Relaxed surfaces of STe2Zn3 (Cmc21)

Miller indices refer to the conventional cell with roughly a = 12.4 Å, b = 7.2 Å, c = 6.8 Å. A slab's termination, or an adsorbate's site, needn't be the most stable one. Unless it was free, the lattice is the bulk crystal's, which may come from another functional.

A (100) slab (4 S, 8 Te and 12 Zn atoms), relaxed in r2SCAN:
24
Lattice="6.8049 0 0 0 7.1558 0 0 0 24.5318" pbc="T T F"
Te 3.389 2.269 6.929
Te 6.791 4.887 6.929
Zn 5.804 2.648 7.738
Zn 2.402 4.508 7.738
Zn 2.418 1.049 9.046
Zn 5.82 6.107 9.046
S 0.012 1.124 9.155
S 3.414 6.032 9.155
Zn 6.077 2.255 11.092
Te 3.431 2.354 11.146
Te 0.029 4.802 11.146
Zn 2.675 4.901 11.092
Te 0.029 1.224 13.385
Zn 2.675 1.323 13.439
Zn 6.077 5.833 13.439
Te 3.431 5.932 13.385
S 3.414 2.454 15.377
S 0.012 4.702 15.377
Zn 5.82 2.529 15.486
Zn 2.418 4.627 15.486
Zn 2.402 0.93 16.794
Zn 5.804 6.226 16.794
Te 6.791 1.309 17.603
Te 3.389 5.847 17.603

A (110) slab (4 S, 8 Te and 12 Zn atoms), relaxed in r2SCAN:
24
Lattice="6.8049 0 0 0 7.1774 0 0 0 24.9098" pbc="T T F"
Te 6.778 4.08 7.055
S 3.396 6.632 7.213
Zn 5.55 6.222 7.699
Zn 2.347 4.715 7.759
Zn 2.679 0.49 9.137
Te 0.043 0.588 9.32
Te 3.432 3.014 9.414
Zn 6.091 3.142 9.423
S 0.025 4.156 11.44
Zn 6.084 6.386 11.447
Te 3.443 6.54 11.421
Zn 2.401 4.109 11.615
Zn 5.804 3.111 13.295
Te 0.041 0.68 13.488
Zn 2.682 0.834 13.463
S 3.428 3.064 13.47
Zn 2.688 4.078 15.487
Te 0.029 4.206 15.495
Te 3.445 6.633 15.59
Zn 6.082 6.73 15.773
Zn 2.148 0.999 17.211
Zn 5.749 2.506 17.151
S 6.798 0.589 17.697
Te 3.376 3.141 17.855

A (010) slab (6 S, 12 Te and 18 Zn atoms), relaxed in r2SCAN:
36
Lattice="6.8049 0 0 0 12.4441 0 0 0 22.9671" pbc="T T F"
Te 3.326 4.193 7.08
Te 3.326 8.251 7.08
S 3.36 0 7.182
Zn 5.48 0 7.792
Zn 5.684 4.324 7.969
Zn 5.684 8.12 7.969
Zn 2.766 1.936 8.292
Zn 2.766 10.508 8.292
Te 0.075 2.061 8.468
Te 0.075 10.383 8.468
S 0.007 6.222 8.623
Zn 2.501 6.222 8.561
S 3.437 6.222 10.783
Zn 5.814 6.222 10.801
Te 3.455 2.038 10.87
Te 3.455 10.406 10.87
Zn 6.093 1.901 11.029
Zn 6.093 10.543 11.029
Zn 2.691 4.321 11.938
Zn 2.691 8.123 11.938
Te 0.053 4.184 12.097
Te 0.053 8.26 12.097
S 0.034 0 12.184
Zn 2.412 0 12.166
S 3.41 0 14.344
Zn 5.904 0 14.406
Te 3.477 4.161 14.499
Te 3.477 8.283 14.499
Zn 6.169 4.286 14.675
Zn 6.169 8.158 14.675
Zn 2.282 1.898 14.999
Zn 2.282 10.546 14.999
Zn 2.078 6.222 15.175
S 6.762 6.222 15.785
Te 6.728 2.029 15.887
Te 6.728 10.415 15.887

A (310) slab (6 S, 12 Te and 18 Zn atoms), relaxed in r2SCAN:
36
Lattice="6.8049 0 0 0 12.4068 0 0 0 23.0581" pbc="T T F"
Te 6.682 11.381 7.014
Te 6.727 3.158 7.113
S 6.796 7.178 7.333
Zn 2.256 11.38 7.783
Zn 2.279 3.32 7.997
Zn 2.1 7.074 8.027
Zn 6.179 9.167 8.326
Zn 5.887 5.308 8.362
S 3.421 5.247 8.541
Te 3.48 9.228 8.508
Zn 6.186 1.038 8.599
Te 3.47 1.089 8.623
Te 0.045 5.17 10.85
Zn 2.696 5.193 10.813
S 0.043 0.99 10.908
Te 0.055 9.394 10.9
Zn 2.416 0.897 11.078
Zn 2.693 9.526 11.058
Zn 6.096 2.93 12
Zn 5.818 11.56 11.98
S 3.445 11.467 12.15
Te 3.457 3.063 12.158
Te 3.447 7.286 12.208
Zn 6.099 7.263 12.245
Te 0.067 11.368 14.435
S 0.018 7.21 14.517
Zn 2.783 11.418 14.459
Te 0.077 3.229 14.551
Zn 2.776 3.29 14.732
Zn 2.485 7.148 14.696
Zn 5.503 5.383 15.031
Zn 5.682 9.136 15.061
Zn 5.659 1.076 15.275
S 3.394 5.278 15.725
Te 3.325 9.299 15.945
Te 3.279 1.075 16.044
